Relaxed structures: NbSi2 on AlP(110)

The contact is strained to fit the semiconductor's face, in one or more orientations, and the learned potential PET-MAD chose the terminations. DFT then relaxed each cell, with the semiconductor's middle held.

A periodic cell with two interfaces (Al43Nb23P44Si39), relaxed in r2SCAN:
149
Lattice="3.8692 5.4719 0 -7.7385 5.4719 0 3.8407 -0.4972 42.1563" pbc="T T T"
Al -1.935 2.736 0
Al 1.935 2.736 0
P -3.869 4.104 0
P 0 4.104 0
Al -1.935 8.208 0
P -3.869 9.576 0
Al -3.869 5.472 1.935
Al 0 5.472 1.935
Al 3.869 5.472 1.935
P -5.804 6.84 1.935
P -1.935 6.84 1.935
P 1.935 6.84 1.935
Al -1.935 2.736 3.869
Al 1.935 2.736 3.869
P -3.869 4.104 3.869
P 0 4.104 3.869
Al -1.935 8.208 3.869
P -3.869 9.576 3.869
Al -3.859 5.468 5.82
Al -0.029 5.476 5.794
Al 3.877 5.492 5.776
P 1.923 6.828 5.825
P -5.797 6.853 5.804
P -1.938 6.863 5.835
Al 1.911 2.812 7.695
P -0.061 4.114 7.724
P -3.86 9.576 7.677
Al -1.936 2.675 7.796
P -3.83 4.087 7.77
Al -1.919 8.233 7.789
Al 3.921 5.54 9.509
Al -3.87 5.557 9.618
P -5.774 6.904 9.554
Al -0.143 5.451 9.675
P 1.881 6.747 9.793
P -1.958 6.959 9.796
P -0.08 3.628 11.288
P -3.23 10.153 11.657
P -4.315 4.762 11.807
Nb 1.838 5.009 11.782
Al 1.651 2.019 11.86
Al -2.062 7.905 12.06
Al -1.699 2.117 12.209
P -2.359 5.301 12.583
Si 3.35 3.476 13.141
Si 0.119 6.404 13.142
Nb -3.704 3.395 13.814
Nb -0.541 3.972 13.812
Nb 4.046 6.069 13.774
Nb -4.264 6.508 13.785
Si 1.777 4.982 14.53
Si -2.1 7.749 14.68
Si -1.679 1.994 15.125
Si 1.38 2.495 15.11
Si -1.75 10.218 15.128
Si -2.45 5.261 15.267
Nb 3.698 3.622 15.843
Nb -0.148 6.36 15.845
Si -0.428 3.806 16.509
Si 4.004 6.157 16.492
Si -4.32 6.547 16.5
Si 0.118 8.903 16.519
Si 1.782 5.002 17.175
Si -2.092 7.728 17.209
Nb 1.462 2.491 17.91
Nb -2.426 5.224 17.949
Nb 2.101 7.499 17.909
Nb -1.773 10.239 17.919
Si 3.712 3.628 18.671
Si -0.155 6.358 18.675
Si -0.532 3.878 19.332
Si 4.069 6.117 19.325
Si -4.401 6.613 19.337
Si 0.207 8.836 19.341
Nb 1.776 4.993 19.979
Nb -2.097 7.721 19.985
Si 1.482 2.451 20.649
Si 2.051 7.53 20.645
Si -2.379 5.186 20.66
Si -1.806 10.262 20.659
Si 3.696 3.622 21.289
Si -0.16 6.36 21.307
Nb -0.486 3.848 22.039
Nb 4.023 6.127 22.065
Nb -4.355 6.584 22.078
Nb 0.164 8.865 22.069
Si 1.747 4.992 22.827
Si -2.08 7.727 22.789
Si 1.415 2.47 23.491
Si -2.455 5.239 23.469
Si 2.152 7.457 23.457
Si -1.741 10.219 23.503
Nb 3.704 3.612 24.045
Nb -0.159 6.371 24.181
Si -0.383 3.827 24.753
Si 0.119 8.952 24.821
Si 3.932 6.128 24.909
Si -4.305 6.523 24.888
Si -2.197 7.697 25.303
Si 1.776 4.964 25.429
Nb 1.966 7.501 26.14
Nb 1.486 2.449 26.196
Nb 5.912 4.764 26.249
Nb -2.292 5.143 26.207
Si 3.687 3.501 26.695
P -0.447 3.673 27.189
Al -0.569 7.85 27.171
P 1.835 1.016 28.385
Al -4.019 4.954 28.5
P 1.891 6.399 28.53
Al 3.844 5.07 28.639
P -1.928 6.379 28.614
Al 0.005 5.093 28.955
Al 1.95 2.202 30.473
P 3.841 3.627 30.528
Al 1.897 7.723 30.49
Al -1.971 7.762 30.535
P -0.026 9.127 30.501
P 0.007 3.535 30.681
P 1.919 0.863 32.439
Al -3.882 4.984 32.465
Al -0.014 4.973 32.545
Al 3.833 4.986 32.466
P -1.946 6.355 32.458
P 1.9 6.36 32.458
Al 1.913 2.233 34.389
P 3.842 3.614 34.402
Al -1.96 7.717 34.399
Al 1.906 7.71 34.406
P -0.022 9.085 34.403
P -0.024 3.599 34.456
P 1.91 0.873 36.341
Al -3.895 4.974 36.344
Al 3.842 4.973 36.344
P -1.963 6.351 36.345
Al -0.028 4.982 36.365
P 1.909 6.345 36.35
Al 1.906 2.239 38.287
P -0.029 3.607 38.287
P 3.841 3.607 38.287
Al -1.963 7.711 38.287
Al 1.906 7.711 38.287
P -0.029 9.079 38.287
P 1.906 0.871 40.222
Al -3.898 4.975 40.222
Al -0.029 4.975 40.222
Al 3.841 4.975 40.222
P -1.963 6.343 40.222
P 1.906 6.343 40.222
